Relaxed structures: C2/m CuAl(11-2) on R-3m RbYS2(10-14)

2 cells of CuAl(11-2) on 3 of RbYS2(10-14), with [132] along [20-2-1]; the film is strained by +4.7% and −3.7% in the plane and +0.0% along its normal. The learned potential PET-MAD placed the film on the substrate, for up to three pairs of terminations. DFT then relaxed up to 6 Å on each side of the interface, with the rest of the substrate held and the rest of the film rigid, and the same atoms of each slab alone.

The interface (50 Al, 50 Cu, 21 Rb, 42 S and 21 Y atoms), relaxed in r2SCAN+rVV10:
184
Lattice="0 8.9362 0 -12.1425 0 0 0 0 46.08" pbc="T T F"
Rb -12.137 6.787 7.135
Rb -8.089 6.787 7.135
Rb -4.042 6.787 7.135
S -10.117 0.532 7.176
S -6.069 0.532 7.176
S -2.022 0.532 7.176
Y -8.095 2.256 7.611
Y -4.048 2.256 7.611
Y 0 2.256 7.611
S -10.117 4.167 7.6
S -6.07 4.167 7.6
S -2.022 4.167 7.6
S -8.094 2.355 10.25
S -4.047 2.355 10.25
S 0 2.355 10.25
Y -10.12 4.265 10.359
Y -6.072 4.265 10.359
Y -2.024 4.265 10.359
Rb -10.117 8.656 10.351
Rb -6.069 8.656 10.351
Rb -2.022 8.656 10.351
S -8.095 6.103 10.572
S -4.048 6.103 10.572
S 0 6.103 10.572
S -10.119 4.202 13.14
S -6.071 4.202 13.14
S -2.024 4.202 13.14
Rb -8.095 1.603 13.363
Rb -4.047 1.603 13.363
Rb 0 1.603 13.363
Y -8.095 6.071 13.363
Y -4.047 6.071 13.363
Y 0 6.071 13.363
S -10.119 7.941 13.587
S -6.071 7.941 13.587
S -2.024 7.941 13.587
S -8.095 6.035 16.127
S -4.047 6.035 16.127
S 0 6.035 16.127
Rb -10.119 3.437 16.351
Rb -6.071 3.437 16.351
Rb -2.024 3.437 16.351
Y -10.119 7.905 16.351
Y -6.071 7.905 16.351
Y -2.024 7.905 16.351
S -8.095 0.838 16.575
S -4.047 0.838 16.575
S 0 0.838 16.575
S -10.119 7.868 19.115
S -6.071 7.868 19.115
S -2.024 7.868 19.115
Y -8.095 0.802 19.339
Y -4.047 0.802 19.339
Y 0 0.802 19.339
Rb -8.095 5.27 19.339
Rb -4.047 5.27 19.339
Rb 0 5.27 19.339
S -10.119 2.671 19.562
S -6.071 2.671 19.562
S -2.024 2.671 19.562
S -8.078 0.747 22.105
S -4.032 0.763 22.095
S -0.008 0.777 22.064
Y -10.1 2.636 22.297
Y -6.055 2.605 22.328
Y -2.023 2.668 22.304
Rb -10.093 7.083 22.264
Rb -2.011 7.094 22.299
Rb -6.096 7.093 22.43
S -12.134 4.507 22.491
S -8.041 4.447 22.672
S -4.078 4.513 22.657
S -10.144 2.53 24.986
S -2.025 2.642 25.037
Rb -12.112 0.08 25.157
S -5.998 2.434 25.18
Y -12.078 4.431 25.256
S -10.004 6.266 25.33
Rb -3.911 8.862 25.275
Rb -8.203 0.018 25.402
Y -3.988 4.448 25.449
Y -8.168 4.251 25.467
S -1.887 6.409 25.491
S -6.222 6.158 25.712
Cu -1.902 3.119 27.296
Al -5.706 2.079 27.586
Al -10.421 6.233 27.634
Al -0.955 6.88 27.703
Cu -6.131 4.716 27.83
Cu -0.009 4.579 28.045
Al -6.728 7.201 27.966
Al -12.056 2.089 28.177
Cu -11.154 8.584 28.252
Cu -4.875 8.76 28.351
Cu -4 3.669 28.485
Al -4.346 6.203 28.462
Al -9.298 1.221 28.609
Al -2.929 1.351 28.629
Cu -10.021 3.671 28.563
Cu -7.534 2.897 28.967
Al -8.191 5.252 29.044
Cu -8.959 7.662 29.03
Al -2.015 4.951 29.185
Cu -2.765 7.729 29.163
Cu -7.04 0.383 29.389
Cu -0.893 0.238 29.637
Cu -5.043 1.706 30.158
Al -5.709 4.336 30.281
Cu -11.078 1.59 30.366
Al -11.749 4.187 30.446
Al -11.053 7.981 30.65
Al -5.043 8.062 30.684
Cu -9.793 5.772 30.798
Cu -3.673 5.813 30.844
Al -9.296 3.117 30.88
Al -3.313 3.151 30.926
Cu -8.934 0.483 31.08
Cu -2.892 0.53 31.072
Al -7.683 7.27 31.165
Al -1.555 7.276 31.246
Al -6.909 2.007 31.599
Al -0.882 1.991 31.627
Cu -7.669 4.683 31.669
Cu -1.613 4.652 31.701
Cu -11.771 6.137 32.223
Cu -5.721 6.152 32.178
Al -10.558 1.285 32.801
Al -4.487 1.285 32.801
Cu -9.794 7.576 32.762
Cu -3.722 7.576 32.762
Al -9.835 4.985 33.19
Al -3.764 4.985 33.19
Cu -8.512 2.785 33.313
Cu -2.44 2.785 33.313
Al -8.111 0.139 33.472
Al -2.04 0.139 33.472
Cu -7.712 6.426 33.625
Cu -1.641 6.426 33.625
Al -6.389 4.228 33.751
Al -0.318 4.228 33.751
Al -11.734 7.928 34.138
Al -5.663 7.928 34.138
Cu -6.423 1.644 34.178
Cu -0.351 1.644 34.178
Cu -10.509 3.071 34.702
Cu -4.438 3.071 34.702
Cu -8.511 4.538 35.223
Cu -2.44 4.538 35.223
Al -9.306 7.195 35.325
Al -3.234 7.195 35.325
Al -8.556 1.962 35.724
Al -2.485 1.962 35.724
Cu -7.267 8.68 35.789
Cu -1.196 8.68 35.789
Al -6.864 6.073 35.991
Al -0.793 6.073 35.991
Cu -6.445 3.407 36.144
Cu -0.374 3.407 36.144
Al -11.196 1.218 36.271
Al -5.125 1.218 36.271
Al -10.507 4.869 36.528
Al -4.436 4.869 36.528
Cu -11.235 7.584 36.673
Cu -5.164 7.584 36.673
Cu -9.221 8.927 37.315
Cu -3.15 8.927 37.315
Cu -7.258 1.442 37.745
Cu -1.187 1.442 37.745
Al -8.036 4.345 37.805
Al -1.965 4.345 37.805
Cu -12.061 5.644 38.317
Cu -5.99 5.644 38.317
Al -7.209 7.848 38.26
Al -1.138 7.848 38.26
Cu -11.28 0.399 38.602
Cu -5.208 0.399 38.602
Al -9.79 6.85 38.57
Al -3.719 6.85 38.57
Al -9.405 2.095 38.678
Al -3.334 2.095 38.678
Al -11.896 3.042 38.702
Al -5.825 3.042 38.702
Cu -10.042 4.46 39.003
Cu -3.971 4.46 39.003

The strained slab of C2/m CuAl(11-2) alone (50 Al and 50 Cu atoms), relaxed in r2SCAN+rVV10:
100
Lattice="0 8.9362 0 -12.1425 0 0 0 0 25.6" pbc="T T F"
Cu -1.883 3.126 7.121
Al -5.695 1.957 7.269
Cu -0.019 4.605 7.348
Al -11.937 2.034 7.396
Cu -6.16 4.569 7.412
Al -4.347 6.131 7.606
Al -10.42 6.16 7.634
Al -0.725 7.145 7.552
Al -6.784 7.165 7.561
Cu -4.895 8.624 7.697
Cu -11.002 8.664 7.729
Al -9.141 1.229 8.03
Al -3.018 1.223 8.02
Cu -10.02 3.626 8.077
Cu -4.022 3.643 8.051
Al -2.033 5.09 8.592
Al -8.147 5.188 8.614
Cu -8.905 7.703 8.62
Cu -2.822 7.667 8.61
Cu -7.465 2.847 8.686
Cu -6.966 0.324 8.997
Cu -0.893 0.281 9.057
Cu -11.064 1.625 9.745
Cu -4.993 1.651 9.735
Al -11.766 4.241 9.803
Al -5.66 4.277 9.868
Al -11.073 7.992 10.117
Al -4.994 8.01 10.098
Cu -9.789 5.793 10.292
Cu -3.699 5.787 10.254
Al -9.336 3.124 10.417
Al -3.219 3.108 10.351
Cu -8.936 0.491 10.568
Cu -2.848 0.507 10.556
Al -1.559 7.245 10.678
Al -7.626 7.267 10.679
Al -6.895 1.98 11.12
Al -0.829 1.987 11.101
Cu -1.59 4.653 11.15
Cu -7.669 4.675 11.166
Cu -11.766 6.134 11.703
Cu -5.691 6.14 11.689
Cu -9.777 7.567 12.232
Cu -3.706 7.567 12.232
Al -10.542 1.276 12.272
Al -4.471 1.276 12.272
Al -9.819 4.976 12.66
Al -3.748 4.976 12.66
Cu -8.495 2.776 12.784
Cu -2.424 2.776 12.784
Al -8.095 0.13 12.942
Al -2.023 0.13 12.942
Cu -7.696 6.417 13.095
Cu -1.625 6.417 13.095
Al -6.373 4.219 13.221
Al -0.302 4.219 13.221
Cu -6.407 1.635 13.648
Cu -0.335 1.635 13.648
Al -11.718 7.919 13.608
Al -5.647 7.919 13.608
Cu -10.493 3.062 14.173
Cu -4.422 3.062 14.173
Cu -8.495 4.529 14.694
Cu -2.423 4.529 14.694
Al -9.29 7.186 14.796
Al -3.218 7.186 14.796
Al -8.54 1.952 15.194
Al -2.469 1.952 15.194
Cu -7.251 8.671 15.259
Cu -1.179 8.671 15.259
Al -6.848 6.064 15.461
Al -0.777 6.064 15.461
Cu -6.429 3.398 15.614
Cu -0.358 3.398 15.614
Al -11.18 1.209 15.742
Al -5.109 1.209 15.742
Al -10.491 4.86 15.998
Al -4.419 4.86 15.998
Cu -11.219 7.574 16.143
Cu -5.148 7.574 16.143
Cu -9.205 8.918 16.785
Cu -3.134 8.918 16.785
Cu -7.242 1.433 17.215
Cu -1.171 1.433 17.215
Al -8.02 4.336 17.275
Al -1.949 4.336 17.275
Al -7.193 7.839 17.73
Al -1.122 7.839 17.73
Cu -12.045 5.635 17.788
Cu -5.974 5.635 17.788
Al -9.774 6.841 18.04
Al -3.703 6.841 18.04
Cu -11.264 0.39 18.072
Cu -5.192 0.39 18.072
Al -9.389 2.086 18.148
Al -3.318 2.086 18.148
Al -11.88 3.033 18.172
Al -5.809 3.033 18.172
Cu -10.026 4.451 18.473
Cu -3.955 4.451 18.473

The interface (50 Al, 50 Cu, 21 Rb, 42 S and 21 Y atoms), relaxed in r2SCAN+rVV10:
184
Lattice="0 8.9362 0 -12.1425 0 0 0 0 46.08" pbc="T T F"
Rb -12.137 6.787 7.111
Rb -8.089 6.787 7.111
Rb -4.042 6.787 7.111
S -10.117 0.532 7.152
S -6.069 0.532 7.152
S -2.022 0.532 7.152
Y -8.095 2.256 7.586
Y -4.048 2.256 7.586
Y 0 2.256 7.586
S -10.117 4.167 7.576
S -6.07 4.167 7.576
S -2.022 4.167 7.576
S -8.094 2.355 10.225
S -4.047 2.355 10.225
S 0 2.355 10.225
Y -10.12 4.265 10.334
Y -6.072 4.265 10.334
Y -2.024 4.265 10.334
Rb -10.117 8.656 10.327
Rb -6.069 8.656 10.327
Rb -2.022 8.656 10.327
S -8.095 6.103 10.548
S -4.048 6.103 10.548
S 0 6.103 10.548
S -10.119 4.202 13.115
S -6.071 4.202 13.115
S -2.024 4.202 13.115
Rb -8.095 1.603 13.339
Rb -4.047 1.603 13.339
Rb 0 1.603 13.339
Y -8.095 6.071 13.339
Y -4.047 6.071 13.339
Y 0 6.071 13.339
S -10.119 7.941 13.563
S -6.071 7.941 13.563
S -2.024 7.941 13.563
S -8.095 6.035 16.103
S -4.047 6.035 16.103
S 0 6.035 16.103
Rb -10.119 3.437 16.327
Rb -6.071 3.437 16.327
Rb -2.024 3.437 16.327
Y -10.119 7.905 16.327
Y -6.071 7.905 16.327
Y -2.024 7.905 16.327
S -8.095 0.838 16.55
S -4.047 0.838 16.55
S 0 0.838 16.55
S -10.119 7.868 19.09
S -6.071 7.868 19.09
S -2.024 7.868 19.09
Y -8.095 0.802 19.314
Y -4.047 0.802 19.314
Y 0 0.802 19.314
Rb -8.095 5.27 19.314
Rb -4.047 5.27 19.314
Rb 0 5.27 19.314
S -10.119 2.671 19.538
S -6.071 2.671 19.538
S -2.024 2.671 19.538
S -8.07 0.74 22.08
S -4.06 0.742 22.099
S -0.005 0.746 22.062
Rb -6.064 7.07 22.093
Y -10.1 2.607 22.285
Y -6.061 2.599 22.301
Y -2.047 2.61 22.297
Rb -10.116 7.075 22.302
Rb -2.024 7.103 22.303
S -8.075 4.438 22.524
S -4.048 4.473 22.542
S -0.013 4.459 22.508
S -10.074 2.571 25.003
S -6.105 6.301 24.988
S -2.119 2.635 25.07
Y -12.139 4.288 25.212
Rb -0.003 0.251 25.272
S -5.982 2.584 25.299
Y -8.102 4.449 25.306
Y -4.002 4.585 25.308
Rb -8.162 8.876 25.331
S -10.237 6.245 25.424
S -1.804 6.42 25.478
Rb -4.079 8.888 25.543
Cu -12.054 6.664 26.938
Cu -6.117 6.407 27.141
Cu -10.095 5.22 27.535
Al -6.271 2.318 27.737
Al -2.042 6.408 28.037
Cu -2.148 3.727 28.058
Cu -4.046 5.222 28.076
Cu -8.173 3.799 28.187
Al -2.635 1.215 28.532
Al -0.269 2.299 28.51
Al -8.159 6.316 28.474
Cu -6.93 8.588 28.476
Cu -0.762 8.565 28.531
Al -8.644 1.413 28.626
Cu -0.057 4.848 28.77
Cu -6.14 4.709 28.96
Al -10.903 7.113 28.999
Al -4.952 7.237 28.999
Cu -4.918 0.836 29.294
Cu -10.873 0.755 29.423
Al -4.15 3.217 29.367
Al -10.156 3.488 29.397
Cu -2.874 8.141 29.887
Cu -8.924 8.214 29.944
Al -1.687 4.131 30.521
Cu -0.921 6.77 30.472
Cu -6.972 6.801 30.61
Al -7.742 4.17 30.675
Al -6.943 0.426 30.903
Al -0.913 0.437 30.898
Cu -11.789 2.659 31.059
Cu -5.732 2.651 31.103
Al -5.205 5.282 31.135
Al -11.389 5.28 31.2
Al -3.603 1.196 31.436
Cu -10.941 7.925 31.381
Cu -4.833 7.913 31.395
Al -9.648 1.2 31.507
Al -8.919 6.415 31.905
Al -2.797 6.39 31.906
Cu -9.706 3.787 31.973
Cu -3.585 3.76 31.957
Cu -7.71 2.299 32.494
Cu -1.638 2.296 32.472
Cu -11.795 0.866 33.036
Cu -5.724 0.866 33.036
Al -6.488 7.157 33.076
Al -0.417 7.157 33.076
Al -11.836 3.456 33.465
Al -5.765 3.456 33.465
Cu -10.513 5.657 33.588
Cu -4.442 5.657 33.588
Al -10.112 8.302 33.746
Al -4.041 8.302 33.746
Cu -9.713 2.015 33.9
Cu -3.642 2.015 33.9
Al -8.391 4.213 34.025
Al -2.32 4.213 34.025
Al -7.648 0.501 34.397
Al -1.577 0.501 34.397
Cu -8.42 6.79 34.448
Cu -2.349 6.79 34.448
Cu -6.436 5.362 34.941
Cu -0.365 5.362 34.941
Cu -10.521 3.865 35.533
Cu -4.45 3.865 35.533
Al -11.322 1.276 35.596
Al -5.25 1.276 35.596
Al -10.551 6.46 35.995
Al -4.48 6.46 35.995
Cu -9.268 8.685 36.037
Cu -3.196 8.685 36.037
Al -8.766 2.398 36.238
Al -2.695 2.398 36.238
Cu -8.46 5.026 36.408
Cu -2.389 5.026 36.408
Al -7.115 7.174 36.556
Al -1.044 7.174 36.556
Cu -7.188 0.761 36.978
Cu -1.117 0.761 36.978
Al -6.272 4.156 37.136
Al -0.201 4.156 37.136
Cu -11.206 8.464 37.556
Cu -5.135 8.464 37.556
Cu -9.25 7.008 38.016
Cu -3.179 7.008 38.016
Al -9.948 4.114 38.2
Al -3.877 4.114 38.2
Al -11.593 1.848 38.423
Al -5.522 1.848 38.423
Al -9.171 0.621 38.521
Al -3.1 0.621 38.521
Cu -7.842 2.854 38.496
Cu -1.77 2.854 38.496
Al -11.419 6.312 38.815
Al -5.348 6.312 38.815
Cu -7.204 7.966 38.899
Cu -1.133 7.966 38.899
Al -7.766 5.402 39.039
Al -1.694 5.402 39.039

The strained slab of C2/m CuAl(11-2) alone (50 Al and 50 Cu atoms), relaxed in r2SCAN+rVV10:
100
Lattice="0 8.9362 0 -12.1425 0 0 0 0 25.6" pbc="T T F"
Cu -6.178 6.503 6.831
Cu -0.107 6.504 6.831
Cu -10.188 5.156 7.412
Cu -4.116 5.156 7.412
Cu -8.207 3.772 7.842
Cu -2.136 3.772 7.842
Al -8.231 6.356 8.029
Al -2.16 6.356 8.029
Al -8.801 1.234 8.091
Al -2.729 1.234 8.092
Al -6.385 2.246 8.177
Al -0.313 2.246 8.176
Cu -6.901 8.569 8.185
Cu -0.829 8.569 8.185
Cu -6.132 4.778 8.604
Cu -0.061 4.778 8.604
Al -10.916 7.164 8.647
Al -4.845 7.164 8.646
Cu -10.917 0.727 9.147
Cu -4.845 0.727 9.147
Al -10.16 3.329 9.112
Al -4.089 3.329 9.111
Cu -8.926 8.193 9.647
Cu -2.855 8.192 9.647
Cu -6.963 6.771 10.208
Cu -0.892 6.771 10.208
Al -7.736 4.13 10.308
Al -1.665 4.13 10.308
Al -6.969 0.426 10.596
Al -0.898 0.426 10.596
Cu -11.79 2.63 10.782
Cu -5.718 2.63 10.783
Al -11.323 5.276 10.888
Al -5.252 5.276 10.888
Cu -10.913 7.901 11.098
Cu -4.842 7.901 11.098
Al -9.623 1.184 11.193
Al -3.552 1.184 11.193
Al -8.87 6.401 11.602
Al -2.799 6.401 11.602
Cu -9.668 3.758 11.665
Cu -3.597 3.758 11.665
Cu -7.689 2.289 12.209
Cu -1.617 2.289 12.209
Cu -11.775 0.857 12.736
Cu -5.704 0.857 12.736
Al -6.469 7.148 12.776
Al -0.397 7.148 12.776
Al -11.817 3.448 13.165
Al -5.745 3.448 13.165
Cu -10.493 5.648 13.288
Cu -4.422 5.648 13.288
Al -10.093 8.294 13.447
Al -4.021 8.294 13.447
Cu -9.694 2.007 13.6
Cu -3.622 2.007 13.6
Al -8.371 4.205 13.726
Al -2.3 4.205 13.726
Al -7.629 0.493 14.097
Al -1.558 0.493 14.097
Cu -8.4 6.782 14.148
Cu -2.329 6.782 14.148
Cu -6.417 5.354 14.641
Cu -0.346 5.354 14.641
Cu -10.502 3.856 15.233
Cu -4.431 3.856 15.233
Al -11.302 1.268 15.296
Al -5.231 1.268 15.296
Al -10.532 6.452 15.695
Al -4.46 6.452 15.695
Cu -9.248 8.677 15.738
Cu -3.177 8.677 15.738
Al -8.746 2.389 15.938
Al -2.675 2.389 15.938
Cu -8.441 5.018 16.108
Cu -2.37 5.018 16.108
Al -7.096 7.166 16.256
Al -1.024 7.166 16.256
Cu -7.169 0.753 16.678
Cu -1.097 0.753 16.678
Al -6.253 4.148 16.837
Al -0.182 4.148 16.837
Cu -11.187 8.456 17.256
Cu -5.115 8.456 17.256
Cu -9.231 7 17.717
Cu -3.16 7 17.717
Al -9.929 4.106 17.901
Al -3.858 4.106 17.901
Al -11.574 1.84 18.124
Al -5.502 1.84 18.124
Al -9.152 0.613 18.221
Al -3.08 0.613 18.221
Cu -7.822 2.845 18.197
Cu -1.751 2.845 18.197
Al -11.399 6.304 18.515
Al -5.328 6.304 18.515
Cu -7.185 7.957 18.6
Cu -1.113 7.957 18.6
Al -7.746 5.393 18.739
Al -1.675 5.393 18.739

The interface (50 Al, 50 Cu, 21 Rb, 42 S and 21 Y atoms), relaxed in r2SCAN+rVV10:
184
Lattice="0 8.9362 0 -12.1425 0 0 0 0 46.08" pbc="T T F"
S -10.117 0.532 7.103
S -6.069 0.532 7.103
S -2.022 0.532 7.103
Rb -12.137 6.787 7.062
Rb -8.089 6.787 7.062
Rb -4.042 6.787 7.062
Y -8.095 2.256 7.538
Y -4.048 2.256 7.538
Y 0 2.256 7.538
S -10.117 4.167 7.527
S -6.07 4.167 7.527
S -2.022 4.167 7.527
S -8.094 2.355 10.177
S -4.047 2.355 10.177
S 0 2.355 10.177
Y -10.12 4.265 10.286
Y -6.072 4.265 10.286
Y -2.024 4.265 10.286
Rb -10.117 8.656 10.278
Rb -6.069 8.656 10.278
Rb -2.022 8.656 10.278
S -8.095 6.103 10.499
S -4.048 6.103 10.499
S 0 6.103 10.499
S -10.119 4.202 13.067
S -6.071 4.202 13.067
S -2.024 4.202 13.067
Rb -8.095 1.603 13.291
Rb -4.047 1.603 13.291
Rb 0 1.603 13.291
Y -8.095 6.071 13.291
Y -4.047 6.071 13.291
Y 0 6.071 13.291
S -10.119 7.941 13.514
S -6.071 7.941 13.514
S -2.024 7.941 13.514
S -8.095 6.035 16.055
S -4.047 6.035 16.055
S 0 6.035 16.055
Rb -10.119 3.437 16.278
Rb -6.071 3.437 16.278
Rb -2.024 3.437 16.278
Y -10.119 7.905 16.278
Y -6.071 7.905 16.278
Y -2.024 7.905 16.278
S -8.095 0.838 16.502
S -4.047 0.838 16.502
S 0 0.838 16.502
S -10.119 7.868 19.042
S -6.071 7.868 19.042
S -2.024 7.868 19.042
Y -8.095 0.802 19.266
Y -4.047 0.802 19.266
Y 0 0.802 19.266
Rb -8.095 5.27 19.266
Rb -4.047 5.27 19.266
Rb 0 5.27 19.266
S -10.119 2.671 19.49
S -6.071 2.671 19.49
S -2.024 2.671 19.49
S -8.08 0.755 22.033
S -4.043 0.764 22.039
S -0.014 0.768 21.991
Y -10.105 2.61 22.199
Rb -10.112 7.117 22.172
Y -6.065 2.627 22.273
Y -2.04 2.643 22.251
Rb -6.052 7.109 22.318
Rb -2.045 7.069 22.278
S -0.003 4.489 22.379
S -8.071 4.518 22.45
S -4.061 4.459 22.64
S -10.094 2.586 24.9
Rb -12.134 0.03 25.066
S -6.154 2.554 25.09
S -1.945 2.557 25.079
Y -12.071 4.432 25.084
Y -8.211 4.449 25.153
Rb -3.931 0.017 25.251
S -10.169 6.408 25.284
Rb -8.18 0.033 25.445
Y -3.996 4.376 25.519
S -1.964 6.193 25.458
S -6.055 6.281 25.553
Cu -1.011 5.451 27.536
Al -6.664 2.723 27.565
Cu -6.916 5.244 27.576
Al -10.918 6.651 27.56
Al -1.235 2.88 27.78
Al -5.147 6.812 27.855
Cu -11.788 0.654 28.127
Cu -5.745 0.367 28.166
Cu -11.211 4.144 28.223
Al -9.791 2.121 28.335
Al -1.27 7.742 28.253
Al -3.826 2.004 28.392
Cu -4.837 4.253 28.388
Al -8.996 5.017 28.642
Al -7.613 7.46 28.591
Al -2.953 5.7 28.912
Cu -3.639 8.339 28.874
Cu -9.818 8.449 28.859
Cu -7.819 1.004 29.25
Cu -1.773 0.988 29.32
Cu -11.95 2.344 29.956
Cu -5.825 2.311 29.988
Al -6.525 4.988 30.044
Al -0.555 5.014 30.003
Cu -10.6 6.432 30.357
Al -11.9 8.741 30.455
Al -5.876 8.749 30.52
Cu -4.54 6.527 30.591
Al -10.285 3.834 30.686
Al -4.11 3.824 30.693
Cu -3.715 1.192 30.845
Cu -9.789 1.257 30.811
Al -2.442 7.948 30.984
Al -8.606 7.993 31.032
Al -7.774 2.718 31.312
Cu -8.53 5.322 31.326
Al -1.686 2.694 31.366
Cu -2.449 5.346 31.447
Cu -6.593 6.811 31.91
Cu -0.468 6.81 31.898
Al -11.42 1.945 32.538
Al -5.345 1.958 32.544
Cu -10.661 8.258 32.508
Cu -4.58 8.26 32.526
Al -10.686 5.678 32.929
Al -4.615 5.678 32.929
Cu -9.363 3.478 33.052
Cu -3.292 3.478 33.052
Al -8.962 0.832 33.211
Al -2.891 0.832 33.211
Cu -8.563 7.119 33.364
Cu -2.492 7.119 33.364
Al -7.241 4.921 33.489
Al -1.17 4.921 33.489
Cu -7.278 2.333 33.92
Cu -1.206 2.333 33.92
Al -6.514 8.62 33.877
Al -0.443 8.62 33.877
Cu -11.36 3.768 34.438
Cu -5.289 3.768 34.438
Cu -9.369 5.233 34.966
Cu -3.298 5.233 34.966
Al -10.163 7.903 35.042
Al -4.091 7.903 35.042
Al -9.412 2.641 35.453
Al -3.341 2.641 35.453
Cu -8.113 0.423 35.56
Cu -2.042 0.423 35.56
Al -7.747 6.775 35.752
Al -1.676 6.775 35.752
Cu -7.272 4.105 35.854
Cu -1.201 4.105 35.854
Al -12.043 1.901 36.003
Al -5.972 1.901 36.003
Al -11.339 5.611 36.297
Al -5.268 5.611 36.297
Cu -12.076 8.25 36.406
Cu -6.005 8.25 36.406
Cu -10.072 0.677 37.037
Cu -4.001 0.677 37.037
Cu -8.121 2.178 37.49
Cu -2.05 2.178 37.49
Al -8.91 4.799 37.49
Al -2.839 4.799 37.49
Cu -6.883 6.251 38.02
Cu -0.812 6.251 38.02
Al -7.993 8.614 38.093
Al -1.922 8.614 38.093
Cu -12.12 1.156 38.359
Cu -6.048 1.156 38.359
Al -6.609 3.737 38.411
Al -0.538 3.737 38.411
Al -10.261 2.726 38.486
Al -4.19 2.726 38.486
Al -11.015 7.808 38.623
Al -4.944 7.808 38.623
Cu -10.874 5.216 38.774
Cu -4.802 5.216 38.774
Cu -8.98 6.669 39.086
Cu -2.909 6.669 39.086

The strained slab of C2/m CuAl(11-2) alone (50 Al and 50 Cu atoms), relaxed in r2SCAN+rVV10:
100
Lattice="0 8.9362 0 -12.1425 0 0 0 0 25.6" pbc="T T F"
Cu -6.994 5.418 7.076
Cu -0.923 5.422 7.077
Al -11.205 6.876 7.282
Al -5.137 6.876 7.281
Al -7.212 2.978 7.436
Al -1.152 2.986 7.442
Al -7.654 7.79 7.387
Al -1.579 7.794 7.386
Cu -11.827 0.536 7.486
Cu -5.758 0.531 7.485
Cu -11.062 4.25 7.742
Cu -4.987 4.252 7.741
Al -9.826 2.064 7.815
Al -3.76 2.058 7.813
Al -9.031 5.544 8.233
Al -2.96 5.554 8.234
Cu -3.713 8.449 8.326
Cu -9.785 8.453 8.327
Cu -7.818 0.95 8.775
Cu -1.748 0.95 8.774
Cu -11.884 2.294 9.396
Cu -5.813 2.294 9.399
Al -6.578 5.029 9.517
Al -0.508 5.033 9.517
Al -11.927 8.678 9.821
Al -5.855 8.678 9.822
Cu -10.628 6.49 9.913
Cu -4.558 6.49 9.914
Al -10.21 3.835 10.085
Al -4.136 3.834 10.083
Cu -9.776 1.219 10.291
Cu -3.705 1.219 10.291
Al -8.506 7.936 10.376
Al -2.435 7.935 10.376
Al -7.749 2.709 10.753
Al -1.677 2.708 10.754
Cu -8.54 5.357 10.844
Cu -2.469 5.357 10.845
Cu -6.554 6.827 11.394
Cu -0.483 6.828 11.394
Cu -10.64 8.253 11.902
Cu -4.569 8.252 11.902
Al -11.412 1.95 11.961
Al -5.341 1.951 11.961
Al -10.674 5.672 12.352
Al -4.603 5.672 12.352
Cu -9.351 3.471 12.475
Cu -3.279 3.471 12.475
Al -8.95 0.826 12.634
Al -2.879 0.826 12.634
Cu -8.551 7.112 12.787
Cu -2.48 7.112 12.787
Al -7.229 4.914 12.913
Al -1.157 4.914 12.913
Cu -7.266 2.327 13.343
Cu -1.194 2.327 13.343
Al -6.502 8.614 13.3
Al -0.431 8.614 13.3
Cu -11.348 3.761 13.861
Cu -5.276 3.761 13.861
Cu -9.357 5.227 14.389
Cu -3.286 5.227 14.389
Al -10.15 7.897 14.466
Al -4.079 7.897 14.466
Al -9.4 2.635 14.877
Al -3.329 2.635 14.877
Cu -8.101 0.417 14.984
Cu -2.03 0.417 14.984
Al -7.735 6.769 15.175
Al -1.664 6.769 15.175
Cu -7.26 4.099 15.278
Cu -1.188 4.099 15.278
Al -12.031 1.895 15.426
Al -5.96 1.895 15.426
Al -11.327 5.604 15.721
Al -5.256 5.604 15.721
Cu -12.064 8.244 15.829
Cu -5.992 8.244 15.829
Cu -10.06 0.671 16.46
Cu -3.989 0.671 16.46
Cu -8.109 2.172 16.913
Cu -2.038 2.172 16.913
Al -8.898 4.793 16.913
Al -2.826 4.793 16.913
Cu -6.871 6.245 17.444
Cu -0.799 6.245 17.444
Al -7.981 8.607 17.517
Al -1.91 8.607 17.517
Cu -12.107 1.15 17.782
Cu -6.036 1.15 17.782
Al -6.597 3.731 17.834
Al -0.526 3.731 17.834
Al -10.249 2.72 17.909
Al -4.178 2.72 17.909
Al -11.002 7.801 18.046
Al -4.931 7.801 18.046
Cu -10.861 5.21 18.197
Cu -4.79 5.21 18.197
Cu -8.968 6.662 18.509
Cu -2.897 6.662 18.509
